Relaxed point defects in InSe (P63/mmc)

Each is one defect in a periodic cell, named by the atoms that it adds and removes. Nearby atoms may have rearranged, and its site needn't be the most stable one. Unless it was free, the lattice is the bulk crystal's, which may come from another functional.

Au in place of one In atom (AuIn27Se28), loosely relaxed in r2SCAN+rVV10:
56
Lattice="-8.0333 6.9571 0 -10.0416 -3.4785 0 -2.0083 3.4785 16.9305" pbc="T T T"
Se -14.057 1.132 1.54
Se -6.082 1.185 1.521
Se -12.08 4.658 1.506
Se -8.023 4.661 1.543
Se -2.058 1.097 1.802
Se -10.085 1.247 1.823
Se -16.025 4.605 1.802
Au -10.049 -1.126 2.613
In -5.962 -1.094 2.838
In -4.094 2.323 2.838
In -16.049 2.239 2.869
In -12.168 2.402 2.859
In -7.989 2.382 2.87
In -10.059 5.681 2.852
In -10.049 -1.161 5.295
In -12.156 2.385 5.631
In -7.958 2.361 5.642
In -4.096 2.359 5.61
In -10.053 5.674 5.624
In -6.034 5.713 5.641
In -13.971 5.86 5.605
Se -10.067 1.096 6.65
Se -1.961 1.174 6.642
Se -16.121 4.693 6.652
Se -14.075 1.152 6.973
Se -6.016 1.158 6.977
Se -12.074 4.649 6.991
Se -8.046 4.635 6.989
Se -12.025 2.31 10.033
Se -8.033 2.312 10.045
Se -3.998 2.311 10.046
Se -18.065 5.795 10.027
Se -14.059 5.791 10.046
Se -10.033 5.811 10.04
Se -6.013 5.804 10.04
In -10.037 1.145 11.324
In -14.046 1.161 11.305
In -6.021 1.157 11.313
In -16.072 4.64 11.324
In -12.042 4.634 11.303
In -8.031 4.641 11.304
In -10.025 8.124 11.327
In -10.042 1.159 14.109
In -16.057 4.635 14.108
In -12.039 4.621 14.09
In -8.028 4.634 14.091
In -3.999 4.641 14.094
In -14.049 8.112 14.099
In -10.03 8.114 14.111
Se -12.04 2.317 15.392
Se -8.023 2.316 15.365
Se -18.059 5.797 15.379
Se -14.033 5.788 15.366
Se -10.033 5.785 15.366
Se -6.01 5.786 15.364
Se -12.038 9.279 15.366

Au in place of one In atom (AuIn27Se28, charge -2), loosely relaxed in r2SCAN+rVV10:
56
Lattice="-8.0333 6.9571 0 -10.0416 -3.4785 0 -2.0083 3.4785 16.9305" pbc="T T T"
Se -8.081 -2.316 1.512
Se -10.042 1.151 1.464
Se -2.001 1.151 1.466
Se -14.045 1.143 1.613
Se -6.042 1.163 1.603
Se -12.055 4.629 1.602
Se -8.026 4.639 1.62
In -6.115 -1.212 2.784
In -11.954 2.253 2.801
In -8.119 2.25 2.805
In -3.913 2.259 2.803
In -16.059 2.411 2.806
In -10.038 5.891 2.792
Au -10.103 -1.113 2.87
In -10.04 -1.168 5.436
In -11.973 2.276 5.589
In -8.072 2.276 5.589
In -3.953 2.269 5.588
In -16.046 2.351 5.587
In -14.093 5.754 5.576
In -10.029 5.845 5.582
Se -14.04 1.14 6.836
Se -6.021 1.145 6.838
Se -12.042 4.628 6.836
Se -8.024 4.628 6.837
Se -10.026 1.141 6.948
Se -1.996 1.144 6.943
Se -16.072 4.627 6.917
Se -8.02 2.321 10.048
Se -18.061 5.804 10.049
Se -14.041 5.799 10.048
Se -10.032 5.789 10.045
Se -6.012 5.796 10.045
Se -12.044 2.323 10.058
Se -4.01 2.326 10.05
In -10.034 1.164 11.323
In -6.018 1.161 11.324
In -16.057 4.64 11.316
In -12.043 4.643 11.331
In -8.024 4.639 11.32
In -4.015 4.642 11.333
In -10.034 8.115 11.305
In -10.025 1.158 14.113
In -16.057 4.635 14.104
In -12.038 4.636 14.12
In -8.014 4.635 14.107
In -4.003 4.631 14.122
In -14.044 8.109 14.111
In -10.026 8.109 14.092
Se -12.028 2.313 15.377
Se -8.011 2.316 15.376
Se -18.062 5.79 15.37
Se -14.047 5.79 15.379
Se -10.016 5.796 15.371
Se -6.007 5.798 15.377
Se -12.026 9.261 15.372

Au in place of one In atom (AuIn27Se28, charge -1, atomic moments summing to 0.6 μB), loosely relaxed in r2SCAN+rVV10:
56
Lattice="-8.0333 6.9571 0 -10.0416 -3.4785 0 -2.0083 3.4785 16.9305" pbc="T T T"
Se -8.024 -2.353 1.642
Se -14.057 1.135 1.581
Se -2.057 1.117 1.63
Se -6.083 1.184 1.565
Se -12.077 4.649 1.562
Se -8.03 4.659 1.584
Se -10.072 1.226 1.658
Au -10.064 -1.128 2.674
In -6.051 -1.146 2.816
In -12.081 2.341 2.85
In -4.027 2.29 2.829
In -10.057 5.785 2.835
In -16.055 2.317 2.852
In -8.058 2.339 2.859
In -10.055 -1.153 5.321
In -12.08 2.343 5.629
In -8.03 2.337 5.636
In -4.042 2.32 5.608
In -14.049 5.812 5.597
In -10.059 5.769 5.617
In -6.028 5.784 5.629
Se -10.061 1.11 6.8
Se -1.977 1.18 6.788
Se -16.121 4.679 6.787
Se -14.071 1.151 6.921
Se -6.034 1.156 6.917
Se -8.048 4.649 6.93
Se -12.076 4.65 6.932
Se -12.029 2.315 10.041
Se -8.025 2.313 10.049
Se -4.001 2.314 10.048
Se -18.062 5.797 10.041
Se -14.05 5.794 10.047
Se -10.032 5.803 10.041
Se -6.01 5.801 10.043
In -14.046 1.161 11.312
In -10.034 1.152 11.325
In -6.017 1.156 11.32
In -16.063 4.639 11.323
In -12.04 4.636 11.313
In -8.026 4.641 11.309
In -10.028 8.119 11.324
In -10.032 1.156 14.115
In -16.053 4.633 14.111
In -12.036 4.627 14.104
In -8.019 4.634 14.098
In -4.001 4.635 14.104
In -14.044 8.109 14.11
In -10.027 8.11 14.112
Se -12.035 2.313 15.384
Se -8.016 2.317 15.373
Se -18.057 5.791 15.381
Se -14.036 5.787 15.375
Se -10.023 5.786 15.373
Se -6.008 5.789 15.373
Se -12.032 9.272 15.374
